Relaxed crystal structures

MgCl2 (Pnnm), relaxed in r2SCAN:
{"group": "Pnnm", "cell": {"a": 5.807, "b": 6.054, "c": 3.703}, "sites": [["Mg", "2a", 0, 0, 0], ["Cl", "4g", 0.2774, 0.3274, 0]]}

Li2S (P42/mnm), relaxed in r2SCAN:
{"group": "P4_2/mnm", "cell": {"a": 5.283, "c": 3.899}, "sites": [["S", "2a", 0, 0, 0], ["Li", "4f", 0.3153, 0.3153, 0]]}
